Relaxed surfaces of Hf2Ti (P63/mmc)

Miller indices refer to the conventional cell with roughly a = 4.9 Å, c = 12.0 Å. A slab's termination, or an adsorbate's site, needn't be the most stable one. Unless it was free, the lattice is the bulk crystal's, which may come from another functional.

A (10-14) slab (24 Hf and 12 Ti atoms), relaxed in r2SCAN:
36
Lattice="4.8513 0 0 0 20.7171 0 0 0 20.8378" pbc="T T F"
Hf 2.426 3.338 7.568
Hf 0 8.515 7.58
Ti 2.426 13.855 7.691
Ti 0 18.968 7.67
Hf 0 15.678 8.045
Hf 2.426 0.2 8.1
Hf 0 5.339 8.077
Hf 2.426 10.41 8.078
Ti 2.426 7.304 8.345
Hf 0 12.454 8.265
Hf 2.426 17.71 8.384
Ti 0 2.215 8.475
Hf 2.426 5.1 10.032
Ti 0 10.314 9.983
Ti 2.426 15.458 9.984
Hf 0 20.628 10.066
Hf 0 7.085 10.42
Hf 2.426 12.243 10.369
Hf 0 17.443 10.419
Hf 2.426 1.927 10.469
Hf 2.426 9.069 10.806
Hf 0 14.259 10.772
Ti 0 3.855 10.855
Ti 2.426 19.428 10.853
Ti 0 11.955 12.362
Ti 2.426 6.867 12.493
Hf 2.426 17.176 12.452
Hf 0 1.716 12.573
Hf 2.426 13.97 12.738
Hf 2.426 3.76 12.759
Hf 0 8.831 12.761
Hf 0 19.207 12.792
Ti 2.426 0.314 13.145
Ti 0 15.92 13.167
Hf 0 5.655 13.26
Hf 2.426 10.832 13.27

A (10-14) slab with Cl added as an adsorbate (1 Cl, 24 Hf and 12 Ti atoms, net moment 1.1 μB), relaxed in r2SCAN with the first 20 atoms held:
37
Lattice="4.8513 0 0 0 20.7171 0 0 0 20.8378" pbc="T T F"
Hf 2.426 3.338 6.318
Hf 0 8.515 6.33
Ti 2.426 13.855 6.441
Ti 0 18.968 6.42
Hf 0 5.339 6.827
Hf 2.426 10.41 6.828
Hf 0 15.678 6.795
Hf 2.426 0.2 6.85
Hf 0 12.454 7.015
Ti 2.426 7.304 7.095
Hf 2.426 17.71 7.134
Ti 0 2.215 7.225
Ti 0 10.314 8.733
Ti 2.426 15.458 8.734
Hf 2.426 5.1 8.782
Hf 0 20.628 8.816
Hf 2.426 12.243 9.119
Hf 2.426 1.927 9.219
Hf 0 7.085 9.17
Hf 0 17.443 9.169
Hf 0 14.26 9.522
Ti 4.84 3.841 9.64
Hf 2.425 9.077 9.55
Ti 2.42 19.431 9.593
Ti 4.85 11.959 11.117
Ti 2.426 6.881 11.239
Hf 2.421 17.182 11.196
Hf 4.841 1.679 11.376
Hf 2.43 3.787 11.538
Hf 0.001 8.841 11.506
Hf 2.424 13.973 11.49
Hf 0.006 19.195 11.533
Ti 2.449 0.277 11.923
Ti 4.848 15.922 11.918
Hf 0.004 5.696 12
Hf 2.425 10.838 12.019
Cl 3.203 2.142 13.456

A (10-14) slab with Cl added as an adsorbate (1 Cl, 24 Hf and 12 Ti atoms, net moment 0.4 μB), relaxed in r2SCAN with the first 20 atoms held:
37
Lattice="4.8513 0 0 0 20.7171 0 0 0 20.8378" pbc="T T F"
Hf 2.426 3.338 6.318
Hf 0 8.515 6.33
Ti 2.426 13.855 6.441
Ti 0 18.968 6.42
Hf 0 5.339 6.827
Hf 2.426 10.41 6.828
Hf 0 15.678 6.795
Hf 2.426 0.2 6.85
Hf 0 12.454 7.015
Ti 2.426 7.304 7.095
Hf 2.426 17.71 7.134
Ti 0 2.215 7.225
Ti 0 10.314 8.733
Ti 2.426 15.458 8.734
Hf 2.426 5.1 8.782
Hf 0 20.628 8.816
Hf 2.426 12.243 9.119
Hf 2.426 1.927 9.219
Hf 0 7.085 9.17
Hf 0 17.443 9.169
Ti 0 3.883 9.536
Hf 0 14.25 9.524
Hf 2.426 9.062 9.561
Ti 2.426 19.393 9.612
Ti 0 11.94 11.118
Ti 2.425 6.863 11.232
Hf 2.426 17.137 11.195
Hf 0 1.882 11.409
Hf 2.426 3.8 11.473
Hf 0 8.833 11.508
Hf 2.426 13.951 11.49
Hf 0.002 19.112 11.545
Ti 2.425 0.308 11.791
Ti 0.001 15.9 11.92
Hf 4.851 5.57 12.018
Hf 2.426 10.823 12.027
Cl 0.036 0.175 13.412

A (10-14) slab with OH added as an adsorbate (1 H, 24 Hf, 1 O and 12 Ti atoms, net moment 1.4 μB), relaxed in r2SCAN with the first 20 atoms held:
38
Lattice="4.8513 0 0 0 20.7171 0 0 0 20.8378" pbc="T T F"
Hf 2.426 3.338 6.318
Hf 0 8.515 6.33
Ti 2.426 13.855 6.441
Ti 0 18.968 6.42
Hf 0 5.339 6.827
Hf 2.426 10.41 6.828
Hf 0 15.678 6.795
Hf 2.426 0.2 6.85
Hf 0 12.454 7.015
Ti 2.426 7.304 7.095
Hf 2.426 17.71 7.134
Ti 0 2.215 7.225
Ti 0 10.314 8.733
Ti 2.426 15.458 8.734
Hf 2.426 5.1 8.782
Hf 0 20.628 8.816
Hf 2.426 12.243 9.119
Hf 2.426 1.927 9.219
Hf 0 7.085 9.17
Hf 0 17.443 9.169
Hf 4.85 14.267 9.52
Ti 0.009 3.84 9.59
Hf 2.419 9.074 9.562
Ti 2.427 19.427 9.605
Ti 4.843 11.968 11.104
Hf 2.431 17.177 11.205
Hf 0.031 1.718 11.326
Ti 2.395 6.869 11.278
Hf 2.473 3.733 11.52
Hf 4.805 8.843 11.547
Hf 2.422 13.977 11.485
Hf 0.012 19.202 11.541
Ti 2.451 0.304 11.891
Ti 0.003 15.922 11.92
Hf 4.837 5.607 11.991
Hf 2.399 10.867 12.01
O 3.865 7.332 12.858
H 3.475 7.455 13.73

A (10-14) slab with OH added as an adsorbate (1 H, 24 Hf, 1 O and 12 Ti atoms, net moment 0.2 μB), relaxed in r2SCAN with the first 20 atoms held:
38
Lattice="4.8513 0 0 0 20.7171 0 0 0 20.8378" pbc="T T F"
Hf 2.426 3.338 6.318
Hf 0 8.515 6.33
Ti 2.426 13.855 6.441
Ti 0 18.968 6.42
Hf 0 5.339 6.827
Hf 2.426 10.41 6.828
Hf 0 15.678 6.795
Hf 2.426 0.2 6.85
Hf 0 12.454 7.015
Ti 2.426 7.304 7.095
Hf 2.426 17.71 7.134
Ti 0 2.215 7.225
Ti 0 10.314 8.733
Ti 2.426 15.458 8.734
Hf 2.426 5.1 8.782
Hf 0 20.628 8.816
Hf 2.426 12.243 9.119
Hf 2.426 1.927 9.219
Hf 0 7.085 9.17
Hf 0 17.443 9.169
Ti 0 3.858 9.601
Hf 2.424 9.09 9.574
Hf 4.846 14.284 9.552
Ti 2.425 19.448 9.599
Ti 0.031 11.845 10.917
Ti 2.421 6.882 11.248
Hf 2.424 17.203 11.2
Hf 0 1.724 11.322
Hf 2.424 3.763 11.507
Hf 4.842 8.81 11.544
Hf 4.85 19.221 11.542
Hf 2.424 14.011 11.593
Ti 2.425 0.336 11.9
Ti 4.848 15.998 11.904
Hf 4.847 5.657 12.006
Hf 2.438 10.88 12.104
O 2.598 12.646 13.263
H 3.332 12.759 13.879
